Relaxed structures: Pnma YCuS2(100) on P21/c TaON(111)

2 cells of YCuS2(100) on 1 of TaON(111), with [01-1] along [1-10]; the film is strained by −1.1% and −4.2% in the plane and +3.1% along its normal. The learned potential PET-MAD placed the film on the substrate, for up to three pairs of terminations. DFT then relaxed up to 6 Å on each side of the interface, with the rest of the substrate held and the rest of the film rigid, and the same atoms of each slab alone.

The interface (12 Cu, 28 N, 28 O, 24 S, 28 Ta and 12 Y atoms), relaxed in r2SCAN+rVV10:
132
Lattice="7.0629 0 0 -2.9811 6.5724 0 0 0 53.76" pbc="T T F"
O 5.91 1.252 7.263
N 3.018 1.913 7.464
O -1.968 6.114 7.591
N 1.325 5.186 7.685
Ta 2.74 0.034 8.178
Ta 3.065 6.147 8.213
Ta 4.819 2.42 8.441
Ta 1.749 3.251 8.415
O -0.311 3.184 8.829
N 3.544 4.091 8.756
N 4.56 0.675 9.302
O 1.756 1.409 9.488
O -0.534 5.623 9.924
N 3.713 6.269 10.145
O 1.592 3.898 10.366
N 4.868 2.898 10.537
Ta -0.428 3.874 10.905
Ta 3.491 4.359 10.885
Ta 1.394 0.411 11.192
Ta 5.268 0.871 11.195
N -0.013 1.858 11.539
O 3.285 0.847 11.721
N -1.863 5.051 11.946
O 2.423 5.738 12.204
O 3.019 3.359 12.634
N 0.247 4.057 12.874
O 5.137 1.705 13.14
N 1.363 0.686 13.295
Ta -0.031 2.146 13.64
Ta 3.158 1.655 13.689
Ta 1.988 4.742 13.933
Ta -1.202 5.234 13.885
N 0.593 6.202 14.279
O 3.882 5.183 14.434
N 1.71 2.832 14.7
O -1.063 3.529 14.94
O -0.46 1.133 15.375
N 3.831 1.831 15.615
O -1.323 6.051 15.881
N 1.966 5.033 16.036
Ta 3.761 6.001 16.43
Ta 0.572 6.493 16.382
Ta 2.382 3.008 16.626
Ta 5.572 2.516 16.674
N 4.178 3.976 17.02
O 0.404 2.958 17.175
N 5.294 0.606 17.441
O 2.521 1.304 17.681
O 0.144 5.479 18.116
N -2.629 6.177 18.356
O 2.261 3.826 18.622
N 5.55 2.807 18.777
Ta 4.156 4.267 19.123
Ta 0.282 3.775 19.171
Ta 2.093 0.29 19.416
Ta 5.966 0.782 19.367
N 0.699 1.75 19.761
O 3.988 0.732 19.916
N -1.166 4.952 20.182
O 3.124 5.65 20.422
O 3.737 3.248 20.856
N 0.955 3.96 21.092
O 5.832 1.597 21.374
N 2.081 0.585 21.517
Ta 3.865 1.521 21.948
Ta 0.679 2.046 21.879
Ta 2.67 4.615 22.108
Ta -0.48 5.139 22.1
N 1.295 6.092 22.519
O 4.586 5.173 22.592
N 2.451 2.712 22.898
O -0.427 3.457 23.141
O 0.24 1.103 23.572
N 4.48 1.633 24.029
N 2.663 4.91 24.195
O -0.562 6.045 24.263
Ta -2.533 5.803 24.53
Ta 1.406 6.335 24.7
Ta 3.148 3.002 24.866
Ta -0.721 2.412 24.958
N 4.89 3.98 25.168
O 1.01 3.053 25.356
N 6.287 0.344 25.675
O 3.016 2.269 26.55
S 0.747 5.74 27.01
S -1.172 2.668 27.381
Y 1.392 3.141 27.713
Y 6.082 0.122 27.958
Cu 0.237 6.187 29.237
S 1.317 0.898 29.306
S 3.323 4.29 29.324
Cu 5.186 3.001 29.538
S 4.851 0.87 30.349
S -0.049 4.139 30.291
Cu 2.943 2.174 30.477
Cu -1.965 5.429 30.517
Y 0.064 1.755 31.672
Y 2.095 5.041 31.689
S 2.385 2.586 32.63
S -2.637 5.873 32.63
S -1.147 2.586 33.931
S 0.894 5.872 33.931
Y 3.59 1.757 34.883
Y -1.432 5.043 34.883
Cu -0.506 2.142 36.067
Cu 1.535 5.428 36.067
S 1.387 0.851 36.248
S 3.428 4.137 36.248
S 4.889 0.923 37.222
S -0.133 4.209 37.222
Cu 1.76 2.914 37.402
Cu 3.801 6.2 37.402
Y 2.685 0.02 38.584
Y 4.726 3.306 38.584
S 2.403 2.478 39.54
S 4.444 5.764 39.54
S 5.933 2.478 40.838
S 0.911 5.765 40.838
Y 6.209 0.032 41.787
Y 1.187 3.318 41.787
Cu 5.328 2.871 42.996
Cu 0.306 6.157 42.996
S 1.405 0.898 43.101
S 3.445 4.184 43.101
S 4.945 0.83 44.137
S -0.077 4.116 44.137
Cu 3.053 2.127 44.34
Cu -1.969 5.413 44.34
Y 0.24 1.63 45.383
Y 2.28 4.917 45.383
S 2.403 2.566 46.469
S -2.619 5.853 46.469

The strained slab of Pnma YCuS2(100) alone (12 Cu, 24 S and 12 Y atoms), relaxed in r2SCAN+rVV10:
48
Lattice="7.0629 0 0 -2.9811 6.5724 0 0 0 33.6" pbc="T T F"
S 5.862 2.547 7.081
S 0.84 5.834 7.082
Y 5.987 0.197 8.159
Y 0.964 3.483 8.16
Cu 5.205 2.962 9.218
Cu 0.185 6.25 9.219
S 1.294 0.995 9.383
S 3.335 4.281 9.383
S 4.818 0.927 10.446
S -0.204 4.213 10.446
Cu 2.94 2.256 10.538
Cu -2.081 5.544 10.538
Y 0.027 1.789 11.754
Y 2.068 5.075 11.754
S 2.343 2.628 12.7
S -2.679 5.914 12.7
S -1.189 2.628 14.001
S 0.852 5.914 14.001
Y 3.548 1.798 14.953
Y -1.474 5.084 14.953
Cu -0.548 2.183 16.137
Cu 1.493 5.469 16.137
S 1.346 0.892 16.318
S 3.386 4.178 16.318
S 4.848 0.964 17.292
S -0.174 4.251 17.292
Cu 1.719 2.955 17.472
Cu 3.759 6.241 17.472
Y 2.644 0.061 18.654
Y 4.684 3.347 18.654
S 2.361 2.519 19.61
S 4.402 5.805 19.61
S 5.891 2.52 20.908
S 0.869 5.806 20.908
Y 6.167 0.073 21.857
Y 1.145 3.359 21.857
Cu 5.286 2.913 23.066
Cu 0.264 6.199 23.066
S 1.363 0.939 23.171
S 3.404 4.225 23.171
S 4.904 0.872 24.207
S -0.118 4.158 24.207
Cu 3.012 2.168 24.41
Cu -2.01 5.454 24.41
Y 0.198 1.672 25.453
Y 2.239 4.958 25.453
S 2.361 2.608 26.539
S -2.661 5.894 26.539
